Relaxed crystal structures

GaRhO3 (Pna21), relaxed in r2SCAN:
{"group": "Pna2_1", "cell": {"a": 5.224, "b": 5.149, "c": 7.298}, "sites": [["Rh", "4a", 0.0333, 0.5002, 0.106], ["Ga", "4a", 0.9742, 0.0024, 0.8863], ["O", "4a", 0.118, 0.3553, 0.855], ["O", "4a", 0.8994, 0.1355, 0.1553], ["O", "4a", 0.2399, 0.7998, -0.0021]]}
